Relaxed structures from a DFT study of Ge on Ru's site at the basal ⟨a⟩ edge dislocation in Ru (P63/mmc)

They can include metastable forms and reference structures, such as a clean host or a free molecule. Learned potentials proposed many of the starting structures, and made any amorphous part.

The defect in the dipole's cell (GeRu743), relaxed in PBEsol with the first 501 atoms held:
744
Lattice="41.8698 0 0 0.0729 25.5336 2.3305 0 0 9.3219" pbc="T T T"
Ru 9.901 5.577 0.554
Ru 4.471 1.298 0.74
Ru 15.733 1.311 0.733
Ru 7.262 1.406 0.698
Ru 10.095 1.443 0.69
Ru 12.938 1.419 0.696
Ru 4.173 5.471 0.749
Ru 16.022 5.474 0.738
Ru 7.103 5.578 0.681
Ru 13.245 5.621 0.669
Ru 26.88 0.746 0.822
Ru 29.653 0.678 0.839
Ru 32.44 0.684 0.839
Ru 35.215 0.752 0.82
Ru 24.102 0.865 0.804
Ru 37.989 0.869 0.803
Ru 21.319 1.009 0.784
Ru 40.768 1.008 0.784
Ru 1.676 1.15 0.764
Ru 18.534 1.159 0.763
Ru 29.698 4.915 0.788
Ru 32.416 4.92 0.789
Ru 26.981 4.971 0.786
Ru 35.134 4.976 0.785
Ru 24.264 5.072 0.781
Ru 37.849 5.077 0.781
Ru 21.541 5.201 0.775
Ru 40.57 5.202 0.775
Ru 1.43 5.335 0.768
Ru 18.815 5.339 0.767
Ru 8.628 3.496 1.405
Ru 11.547 3.532 1.365
Ru 0.19 3.17 1.537
Ru 20.036 3.173 1.536
Ru 2.963 3.311 1.514
Ru 17.249 3.324 1.504
Ru 5.788 3.47 1.456
Ru 14.428 3.473 1.461
Ru 36.436 7.144 1.549
Ru 38.963 11.541 1.546
Ru 28.304 2.821 1.577
Ru 31.051 2.791 1.58
Ru 33.801 2.825 1.576
Ru 25.554 2.906 1.566
Ru 36.548 2.911 1.566
Ru 22.799 3.031 1.552
Ru 39.3 3.033 1.553
Ru 39.115 7.257 1.551
Ru 20.35 7.39 1.56
Ru 41.782 7.389 1.557
Ru 2.553 7.53 1.575
Ru 17.712 7.539 1.58
Ru 5.15 7.698 1.622
Ru 15.136 7.723 1.636
Ru 41.578 11.687 1.561
Ru 2.316 11.837 1.58
Ru 17.971 11.848 1.583
Ru 4.92 11.984 1.602
Ru 15.368 11.998 1.605
Ru 7.533 12.089 1.621
Ru 10.146 12.115 1.636
Ru 12.755 12.094 1.623
Ru 41.43 16 1.55
Ru 2.19 16.139 1.56
Ru 4.835 16.262 1.568
Ru 7.493 16.35 1.574
Ru 15.468 16.273 1.569
Ru 10.153 16.38 1.577
Ru 12.812 16.356 1.575
Ru 7.663 7.888 1.708
Ru 12.62 7.874 1.74
Ru 10.159 7.818 1.769
Ru 11.422 5.6 2.842
Ru 8.68 5.588 2.918
Ru 8.665 1.425 3.028
Ru 11.523 1.447 3.008
Ru 14.332 1.374 3.049
Ru 5.598 5.536 3.048
Ru 25.491 0.802 3.143
Ru 36.601 0.806 3.144
Ru 22.711 0.936 3.125
Ru 39.378 0.937 3.123
Ru 0.287 1.079 3.105
Ru 19.927 1.083 3.104
Ru 3.072 1.224 3.084
Ru 17.135 1.235 3.081
Ru 5.876 1.366 3.051
Ru 31.057 4.91 3.119
Ru 33.775 4.941 3.117
Ru 25.622 5.018 3.114
Ru 36.492 5.023 3.114
Ru 22.904 5.135 3.109
Ru 39.209 5.138 3.109
Ru 0.062 5.268 3.103
Ru 20.179 5.269 3.102
Ru 2.804 5.402 3.094
Ru 17.424 5.408 3.087
Ru 14.637 5.551 3.055
Ru 39.031 9.393 3.096
Ru 41.662 9.532 3.106
Ru 2.405 9.682 3.123
Ru 17.877 9.694 3.126
Ru 41.514 13.845 3.095
Ru 2.259 13.991 3.11
Ru 4.883 14.128 3.126
Ru 15.413 14.139 3.127
Ru 7.516 14.218 3.138
Ru 12.781 14.225 3.141
Ru 10.149 14.255 3.145
Ru 41.309 18.143 3.099
Ru 2.106 18.274 3.105
Ru 18.208 18.285 3.106
Ru 4.784 18.389 3.108
Ru 15.529 18.399 3.109
Ru 7.47 18.469 3.11
Ru 10.157 18.503 3.111
Ru 12.845 18.476 3.11
Ru 38.25 22.219 3.148
Ru 41.029 22.362 3.119
Ru 1.918 22.499 3.104
Ru 18.419 22.509 3.104
Ru 4.67 22.621 3.091
Ru 15.664 22.633 3.09
Ru 7.418 22.709 3.08
Ru 10.166 22.745 3.076
Ru 12.916 22.717 3.08
Ru 28.269 0.706 3.165
Ru 31.045 0.668 3.172
Ru 33.83 0.711 3.159
Ru 4.992 9.849 3.151
Ru 15.295 9.866 3.158
Ru 7.577 9.971 3.202
Ru 10.145 9.992 3.228
Ru 12.716 9.982 3.209
Ru 10.095 3.496 3.707
Ru 12.965 3.523 3.729
Ru 4.374 3.387 3.818
Ru 15.847 3.402 3.819
Ru 7.219 3.535 3.766
Ru 6.004 24.78 3.836
Ru 14.339 24.794 3.835
Ru 8.776 24.852 3.818
Ru 11.563 24.857 3.816
Ru 29.679 2.797 3.911
Ru 32.426 2.8 3.909
Ru 26.929 2.857 3.902
Ru 35.174 2.863 3.902
Ru 24.178 2.965 3.89
Ru 37.924 2.969 3.89
Ru 21.42 3.101 3.875
Ru 40.679 3.101 3.876
Ru 1.574 3.241 3.858
Ru 18.645 3.248 3.851
Ru 35.094 7.098 3.878
Ru 37.776 7.198 3.88
Ru 21.679 7.32 3.885
Ru 40.451 7.322 3.884
Ru 1.236 7.458 3.894
Ru 19.028 7.463 3.896
Ru 3.858 7.61 3.922
Ru 16.419 7.627 3.931
Ru 40.271 11.614 3.884
Ru 1.012 11.762 3.901
Ru 3.618 11.914 3.922
Ru 16.671 11.926 3.925
Ru 6.225 12.043 3.942
Ru 14.065 12.057 3.946
Ru 40.121 15.926 3.873
Ru 0.873 16.07 3.886
Ru 3.511 16.205 3.895
Ru 16.792 16.215 3.895
Ru 6.163 16.311 3.901
Ru 14.141 16.321 3.902
Ru 8.823 16.374 3.906
Ru 11.482 16.376 3.906
Ru 39.795 20.197 3.889
Ru 0.649 20.329 3.881
Ru 3.369 20.455 3.876
Ru 16.955 20.466 3.876
Ru 6.086 20.557 3.871
Ru 8.803 20.618 3.868
Ru 11.521 20.618 3.868
Ru 14.239 20.567 3.871
Ru 36.747 24.236 3.919
Ru 39.541 24.381 3.892
Ru 0.451 24.524 3.873
Ru 19.899 24.53 3.872
Ru 3.228 24.663 3.855
Ru 17.116 24.674 3.852
Ru 6.408 7.809 3.983
Ru 13.884 7.835 4.021
Ru 8.841 12.116 3.961
Ru 11.449 12.112 3.962
Ru 8.9 7.882 4.086
Ru 11.399 7.853 4.086
Ru 10.269 5.571 5.209
Ru 13.051 5.58 5.301
Ru 21.319 1.009 5.445
Ru 40.768 1.008 5.445
Ru 1.677 1.151 5.426
Ru 18.533 1.158 5.423
Ru 4.471 1.296 5.399
Ru 15.732 1.314 5.398
Ru 7.263 1.408 5.362
Ru 10.099 1.441 5.35
Ru 12.938 1.415 5.354
Ru 29.699 4.918 5.45
Ru 32.417 4.917 5.449
Ru 26.981 4.971 5.446
Ru 35.133 4.976 5.447
Ru 24.264 5.072 5.442
Ru 37.85 5.078 5.442
Ru 21.542 5.2 5.436
Ru 40.57 5.203 5.437
Ru 1.424 5.335 5.429
Ru 18.805 5.34 5.428
Ru 4.2 5.466 5.408
Ru 16.055 5.485 5.403
Ru 6.974 5.611 5.356
Ru 37.711 9.328 5.423
Ru 40.349 9.462 5.431
Ru 1.101 9.605 5.444
Ru 19.177 9.613 5.447
Ru 40.21 13.77 5.416
Ru 0.951 13.918 5.433
Ru 3.57 14.062 5.449
Ru 39.986 18.074 5.423
Ru 0.77 18.21 5.434
Ru 3.444 18.335 5.437
Ru 16.87 18.346 5.438
Ru 6.126 18.435 5.439
Ru 14.188 18.442 5.44
Ru 8.813 18.493 5.441
Ru 11.502 18.498 5.441
Ru 0.54 22.431 5.442
Ru 19.799 22.439 5.442
Ru 3.295 22.563 5.428
Ru 17.041 22.574 5.428
Ru 6.044 22.671 5.416
Ru 8.793 22.734 5.408
Ru 11.54 22.739 5.406
Ru 14.29 22.681 5.415
Ru 26.879 0.745 5.482
Ru 29.655 0.68 5.501
Ru 32.442 0.682 5.499
Ru 35.215 0.753 5.481
Ru 24.102 0.865 5.465
Ru 37.99 0.869 5.463
Ru 3.703 9.761 5.466
Ru 16.585 9.782 5.469
Ru 6.28 9.925 5.505
Ru 14.003 9.938 5.516
Ru 16.725 14.076 5.45
Ru 6.198 14.183 5.463
Ru 8.833 14.246 5.474
Ru 14.098 14.19 5.466
Ru 11.465 14.251 5.474
Ru 39.644 22.291 5.46
Ru 8.864 9.995 5.552
Ru 11.425 9.997 5.553
Ru 8.654 3.524 6.037
Ru 5.778 3.46 6.131
Ru 11.563 3.492 6.06
Ru 14.411 3.491 6.104
Ru 10.173 24.868 6.145
Ru 28.303 2.821 6.237
Ru 31.052 2.791 6.241
Ru 33.8 2.825 6.238
Ru 25.555 2.905 6.227
Ru 36.549 2.911 6.227
Ru 22.8 3.03 6.213
Ru 39.301 3.033 6.214
Ru 0.189 3.17 6.199
Ru 20.034 3.174 6.195
Ru 2.968 3.313 6.171
Ru 17.253 3.323 6.17
Ru 36.436 7.144 6.209
Ru 39.115 7.258 6.212
Ru 20.35 7.39 6.219
Ru 41.782 7.389 6.219
Ru 2.556 7.528 6.234
Ru 17.717 7.541 6.242
Ru 38.963 11.541 6.207
Ru 41.578 11.687 6.222
Ru 2.316 11.837 6.241
Ru 17.971 11.849 6.244
Ru 41.43 15.999 6.211
Ru 2.19 16.139 6.221
Ru 4.835 16.262 6.229
Ru 7.493 16.349 6.235
Ru 15.468 16.273 6.23
Ru 10.152 16.38 6.238
Ru 12.812 16.356 6.235
Ru 38.414 20.13 6.224
Ru 41.158 20.264 6.215
Ru 2.01 20.394 6.209
Ru 18.316 20.404 6.209
Ru 4.727 20.509 6.204
Ru 15.597 20.52 6.204
Ru 7.445 20.594 6.2
Ru 10.162 20.626 6.198
Ru 12.879 20.6 6.2
Ru 38.146 24.308 6.234
Ru 21.291 24.456 6.213
Ru 40.931 24.453 6.213
Ru 1.84 24.595 6.194
Ru 18.507 24.604 6.193
Ru 4.617 24.726 6.174
Ru 15.727 24.736 6.174
Ru 7.388 24.823 6.159
Ru 12.949 24.831 6.153
Ru 5.148 7.696 6.282
Ru 15.139 7.734 6.302
Ru 4.92 11.984 6.263
Ru 15.369 11.998 6.266
Ru 7.533 12.088 6.28
Ru 10.145 12.115 6.297
Ru 12.755 12.094 6.286
Ru 35.341 24.166 6.268
Ru 10.139 7.82 6.431
Ru 7.669 7.877 6.381
Ru 12.633 7.89 6.387
Ru 8.727 5.606 7.514
Ru 11.46 5.591 7.553
Ru 3.073 1.223 7.745
Ru 17.135 1.237 7.741
Ru 5.872 1.363 7.715
Ru 8.673 1.441 7.674
Ru 11.529 1.432 7.689
Ru 14.325 1.382 7.705
Ru 5.578 5.539 7.727
Ru 14.614 5.551 7.693
Ru 7.418 22.709 7.742
Ru 10.167 22.744 7.737
Ru 12.915 22.716 7.74
Ru 28.265 0.705 7.822
Ru 31.051 0.667 7.833
Ru 33.826 0.711 7.824
Ru 25.493 0.8 7.807
Ru 36.601 0.808 7.803
Ru 22.712 0.935 7.785
Ru 39.378 0.937 7.785
Ru 0.286 1.079 7.766
Ru 19.926 1.083 7.765
Ru 31.057 4.91 7.78
Ru 33.775 4.941 7.779
Ru 25.622 5.018 7.775
Ru 36.492 5.023 7.775
Ru 22.904 5.135 7.77
Ru 39.209 5.138 7.77
Ru 0.06 5.268 7.764
Ru 20.178 5.269 7.763
Ru 2.807 5.401 7.752
Ru 17.427 5.41 7.752
Ru 39.031 9.393 7.757
Ru 41.662 9.532 7.768
Ru 2.405 9.682 7.783
Ru 17.878 9.694 7.788
Ru 4.992 9.846 7.812
Ru 15.296 9.871 7.82
Ru 41.515 13.844 7.756
Ru 2.259 13.991 7.771
Ru 4.883 14.127 7.786
Ru 15.413 14.14 7.789
Ru 7.516 14.219 7.8
Ru 12.781 14.225 7.801
Ru 10.149 14.255 7.806
Ru 41.309 18.143 7.761
Ru 2.105 18.275 7.767
Ru 18.207 18.285 7.767
Ru 4.785 18.389 7.769
Ru 15.53 18.399 7.77
Ru 7.469 18.47 7.771
Ru 10.158 18.503 7.772
Ru 12.845 18.476 7.771
Ru 38.255 22.221 7.804
Ru 41.028 22.362 7.781
Ru 1.919 22.499 7.765
Ru 18.419 22.508 7.765
Ru 4.671 22.622 7.751
Ru 15.664 22.633 7.752
Ru 7.572 9.978 7.861
Ru 10.147 9.992 7.889
Ru 12.711 9.979 7.872
Ru 7.233 3.523 8.403
Ru 10.09 3.501 8.373
Ru 12.978 3.547 8.415
Ru 21.419 3.101 8.536
Ru 40.678 3.101 8.538
Ru 1.576 3.241 8.517
Ru 18.647 3.249 8.515
Ru 4.365 3.387 8.488
Ru 15.836 3.402 8.469
Ru 35.094 7.1 8.539
Ru 37.776 7.197 8.541
Ru 21.679 7.32 8.545
Ru 40.451 7.322 8.545
Ru 40.271 11.614 8.545
Ru 40.12 15.926 8.534
Ru 0.873 16.071 8.547
Ru 39.789 20.197 8.549
Ru 0.649 20.33 8.542
Ru 3.37 20.455 8.537
Ru 16.956 20.466 8.537
Ru 6.086 20.557 8.532
Ru 8.803 20.615 8.529
Ru 11.521 20.622 8.529
Ru 14.238 20.566 8.532
Ru 0.45 24.524 8.534
Ru 19.899 24.531 8.533
Ru 3.229 24.663 8.515
Ru 17.116 24.675 8.513
Ru 6.003 24.781 8.498
Ru 8.778 24.85 8.479
Ru 14.338 24.793 8.495
Ru 11.565 24.858 8.479
Ru 29.678 2.797 8.571
Ru 32.425 2.8 8.572
Ru 26.929 2.857 8.563
Ru 35.175 2.863 8.563
Ru 24.178 2.964 8.551
Ru 37.923 2.969 8.551
Ru 1.237 7.458 8.554
Ru 19.03 7.463 8.559
Ru 3.858 7.607 8.583
Ru 16.42 7.631 8.595
Ru 1.012 11.762 8.562
Ru 3.618 11.912 8.583
Ru 16.671 11.928 8.587
Ru 6.224 12.047 8.604
Ru 8.841 12.112 8.62
Ru 11.449 12.118 8.625
Ru 14.064 12.053 8.607
Ru 3.511 16.204 8.556
Ru 16.792 16.216 8.557
Ru 6.163 16.312 8.562
Ru 14.141 16.32 8.564
Ru 8.823 16.373 8.567
Ru 11.483 16.377 8.567
Ru 36.747 24.234 8.578
Ru 39.541 24.382 8.554
Ru 6.411 7.811 8.66
Ru 13.888 7.837 8.66
Ru 8.905 7.877 8.739
Ru 11.405 7.865 8.753
Ru 37.71 9.328 10.084
Ru 40.349 9.461 10.092
Ru 1.102 9.605 10.105
Ru 19.177 9.613 10.107
Ru 3.701 9.763 10.126
Ru 16.581 9.779 10.133
Ru 40.21 13.77 10.077
Ru 0.951 13.918 10.094
Ru 3.57 14.063 10.11
Ru 16.725 14.075 10.112
Ru 6.198 14.181 10.124
Ru 8.833 14.248 10.134
Ru 11.465 14.249 10.136
Ru 14.098 14.192 10.126
Ru 39.985 18.074 10.086
Ru 0.77 18.21 10.094
Ru 3.444 18.335 10.098
Ru 16.87 18.346 10.099
Ru 6.126 18.434 10.101
Ru 14.188 18.444 10.101
Ru 8.813 18.495 10.102
Ru 11.502 18.497 10.102
Ru 39.642 22.291 10.123
Ru 0.54 22.431 10.102
Ru 19.8 22.439 10.104
Ru 3.295 22.563 10.089
Ru 17.041 22.575 10.089
Ru 6.044 22.671 10.077
Ru 8.793 22.735 10.068
Ru 11.541 22.739 10.069
Ru 14.289 22.68 10.076
Ru 6.283 9.923 10.167
Ru 14.004 9.938 10.177
Ru 8.863 10.001 10.21
Ru 11.424 9.991 10.218
Ru 36.852 22.145 10.153
Ru 4.617 24.724 10.837
Ru 15.725 24.739 10.833
Ru 7.392 24.823 10.816
Ru 12.953 24.833 10.817
Ru 10.167 24.869 10.807
Ru 38.411 20.131 10.888
Ru 41.159 20.264 10.876
Ru 2.01 20.394 10.87
Ru 18.316 20.404 10.87
Ru 4.728 20.509 10.865
Ru 15.597 20.52 10.865
Ru 7.445 20.593 10.861
Ru 10.162 20.626 10.859
Ru 12.88 20.6 10.861
Ru 35.346 24.169 10.926
Ru 38.145 24.309 10.896
Ru 21.292 24.456 10.874
Ru 40.932 24.453 10.874
Ru 1.84 24.595 10.855
Ru 18.506 24.604 10.854
Ge 28.507 15.528 1.45
Ru 33.624 15.56 1.447
Ru 31.063 7.03 1.546
Ru 25.69 7.134 1.548
Ru 28.376 7.066 1.546
Ru 33.751 7.066 1.546
Ru 28.437 11.316 1.511
Ru 31.073 11.275 1.508
Ru 33.702 11.318 1.514
Ru 25.802 11.387 1.527
Ru 36.336 11.408 1.529
Ru 23.184 11.531 1.544
Ru 25.928 15.649 1.498
Ru 36.218 15.688 1.501
Ru 23.361 15.838 1.525
Ru 38.814 15.85 1.533
Ru 20.74 16.003 1.548
Ru 23.013 7.252 1.55
Ru 20.575 11.691 1.562
Ru 18.112 16.15 1.561
Ru 28.559 17.723 2.904
Ru 31.07 17.695 2.89
Ru 33.546 17.661 2.927
Ru 28.456 13.394 3.042
Ru 31.064 13.425 3.011
Ru 33.681 13.45 3.032
Ru 25.848 13.527 3.05
Ru 26.05 17.767 3.001
Ru 36.068 17.837 3.035
Ru 28.341 4.935 3.117
Ru 28.408 9.178 3.081
Ru 31.067 9.159 3.077
Ru 33.728 9.187 3.081
Ru 25.752 9.267 3.086
Ru 36.385 9.272 3.088
Ru 23.108 9.386 3.094
Ru 20.482 9.534 3.107
Ru 36.296 13.551 3.051
Ru 23.247 13.683 3.071
Ru 38.903 13.696 3.076
Ru 20.645 13.847 3.093
Ru 18.034 14.002 3.112
Ru 23.499 17.996 3.077
Ru 38.664 18.003 3.083
Ru 20.87 18.148 3.098
Ru 23.973 22.211 3.15
Ru 21.188 22.363 3.124
Ru 26.833 22.021 3.225
Ru 35.443 22.074 3.189
Ru 32.573 22.012 3.279
Ru 29.691 22.073 3.275
Ru 29.759 11.275 3.843
Ru 32.384 11.294 3.837
Ru 32.347 15.544 3.752
Ru 27.197 15.596 3.807
Ru 29.786 15.561 3.754
Ru 34.933 15.612 3.809
Ru 24.626 15.745 3.844
Ru 37.514 15.772 3.849
Ru 29.719 7.034 3.875
Ru 32.406 7.042 3.875
Ru 27.032 7.089 3.876
Ru 24.351 7.191 3.879
Ru 27.116 11.333 3.855
Ru 35.02 11.354 3.851
Ru 24.492 11.459 3.865
Ru 37.65 11.472 3.868
Ru 21.878 11.611 3.882
Ru 19.272 11.769 3.903
Ru 22.042 15.923 3.87
Ru 19.427 16.078 3.886
Ru 25.163 20.042 3.915
Ru 37.02 20.066 3.909
Ru 22.422 20.199 3.889
Ru 19.678 20.338 3.882
Ru 25.494 24.217 3.921
Ru 22.688 24.379 3.895
Ru 34.235 19.927 3.966
Ru 28.28 24.123 3.967
Ru 31.135 24.104 3.971
Ru 33.956 24.127 3.956
Ru 28.305 19.951 4.061
Ru 31.01 19.97 4.108
Ru 29.81 17.701 5.225
Ru 32.313 17.666 5.199
Ru 29.769 13.426 5.345
Ru 32.373 13.425 5.348
Ru 27.333 17.714 5.253
Ru 34.807 17.726 5.333
Ru 27.078 9.21 5.415
Ru 29.739 9.157 5.41
Ru 32.399 9.163 5.409
Ru 35.057 9.225 5.414
Ru 24.427 9.32 5.421
Ru 21.793 9.459 5.43
Ru 27.152 13.471 5.368
Ru 34.991 13.493 5.373
Ru 24.549 13.608 5.392
Ru 37.601 13.619 5.394
Ru 21.947 13.767 5.413
Ru 19.34 13.925 5.434
Ru 24.799 17.906 5.387
Ru 37.359 17.923 5.393
Ru 22.194 18.073 5.419
Ru 19.542 18.218 5.433
Ru 25.379 22.129 5.501
Ru 36.846 22.145 5.5
Ru 22.577 22.29 5.468
Ru 28.255 22.031 5.6
Ru 31.141 22.047 5.61
Ru 34.004 22.003 5.554
Ru 31.058 15.548 6.075
Ru 28.497 15.557 6.088
Ru 33.635 15.567 6.11
Ru 31.063 7.032 6.206
Ru 25.691 7.137 6.208
Ru 28.375 7.058 6.208
Ru 33.751 7.066 6.207
Ru 23.012 7.252 6.212
Ru 28.438 11.312 6.172
Ru 31.071 11.281 6.168
Ru 33.703 11.32 6.175
Ru 25.806 11.393 6.187
Ru 36.336 11.407 6.19
Ru 23.185 11.534 6.205
Ru 20.575 11.69 6.223
Ru 25.936 15.668 6.156
Ru 36.223 15.685 6.163
Ru 23.344 15.839 6.19
Ru 38.814 15.85 6.193
Ru 20.739 16.003 6.209
Ru 18.112 16.149 6.222
Ru 23.8 20.129 6.232
Ru 21.042 20.268 6.215
Ru 24.087 24.301 6.238
Ru 26.585 19.983 6.271
Ru 35.622 19.997 6.271
Ru 29.702 24.093 6.313
Ru 32.556 24.115 6.291
Ru 26.883 24.166 6.271
Ru 32.559 19.953 6.407
Ru 29.805 19.959 6.451
Ru 28.585 17.669 7.547
Ru 31.064 17.712 7.516
Ru 33.558 17.651 7.61
Ru 28.408 9.185 7.741
Ru 31.069 9.153 7.737
Ru 33.727 9.187 7.743
Ru 25.751 9.258 7.746
Ru 36.385 9.273 7.749
Ru 28.464 13.44 7.684
Ru 31.067 13.424 7.676
Ru 33.681 13.449 7.692
Ru 25.85 13.532 7.708
Ru 36.297 13.551 7.714
Ru 23.25 13.687 7.733
Ru 38.904 13.696 7.737
Ru 26.078 17.809 7.688
Ru 36.071 17.831 7.692
Ru 23.508 17.995 7.735
Ru 38.667 18 7.743
Ru 28.34 4.937 7.778
Ru 23.108 9.386 7.756
Ru 20.482 9.534 7.768
Ru 20.645 13.847 7.754
Ru 18.034 14.002 7.773
Ru 20.871 18.147 7.758
Ru 23.977 22.212 7.818
Ru 21.184 22.365 7.783
Ru 32.593 22.048 7.915
Ru 26.8 22.065 7.86
Ru 35.433 22.064 7.861
Ru 29.687 22.002 7.962
Ru 32.346 15.537 8.422
Ru 27.22 15.601 8.43
Ru 29.787 15.568 8.397
Ru 29.719 7.034 8.536
Ru 32.407 7.04 8.537
Ru 27.033 7.088 8.538
Ru 24.35 7.189 8.54
Ru 27.121 11.335 8.502
Ru 29.756 11.277 8.491
Ru 32.385 11.299 8.501
Ru 35.02 11.356 8.513
Ru 24.494 11.46 8.526
Ru 37.65 11.471 8.529
Ru 21.879 11.611 8.544
Ru 34.931 15.612 8.468
Ru 24.645 15.753 8.505
Ru 37.516 15.769 8.512
Ru 22.046 15.924 8.531
Ru 19.429 16.078 8.547
Ru 19.681 20.337 8.543
Ru 19.272 11.769 8.563
Ru 27.987 19.912 8.646
Ru 34.115 19.964 8.638
Ru 25.211 20.062 8.581
Ru 37.046 20.06 8.569
Ru 22.407 20.197 8.551
Ru 28.286 24.118 8.625
Ru 31.126 24.095 8.628
Ru 33.96 24.133 8.621
Ru 25.488 24.227 8.589
Ru 22.687 24.378 8.555
Ru 31.325 19.936 8.767
Ru 29.84 17.887 9.777
Ru 32.3 17.645 9.902
Ru 27.161 13.44 10.029
Ru 29.764 13.373 10.003
Ru 32.364 13.432 10.018
Ru 34.99 13.492 10.033
Ru 24.549 13.6 10.049
Ru 27.376 17.684 9.99
Ru 34.8 17.728 9.971
Ru 24.817 17.901 10.03
Ru 27.079 9.214 10.073
Ru 29.737 9.157 10.069
Ru 32.398 9.162 10.07
Ru 35.057 9.223 10.076
Ru 24.426 9.316 10.081
Ru 21.792 9.458 10.092
Ru 37.599 13.622 10.057
Ru 21.948 13.77 10.075
Ru 19.342 13.925 10.094
Ru 37.359 17.924 10.057
Ru 22.196 18.072 10.081
Ru 19.545 18.218 10.095
Ru 22.575 22.288 10.125
Ru 28.244 21.986 10.231
Ru 33.992 22.017 10.234
Ru 25.392 22.133 10.178
Ru 31.147 22.041 10.262
Ru 31.023 15.565 10.738
Ru 35.63 19.996 10.914
Ru 23.801 20.123 10.886
Ru 21.044 20.268 10.877
Ru 26.897 24.15 10.941
Ru 24.086 24.298 10.9
Ru 26.604 19.969 10.951
Ru 29.693 24.105 10.95
Ru 32.552 24.1 10.966
Ru 32.567 19.939 11.097
Ru 29.783 19.974 11.129
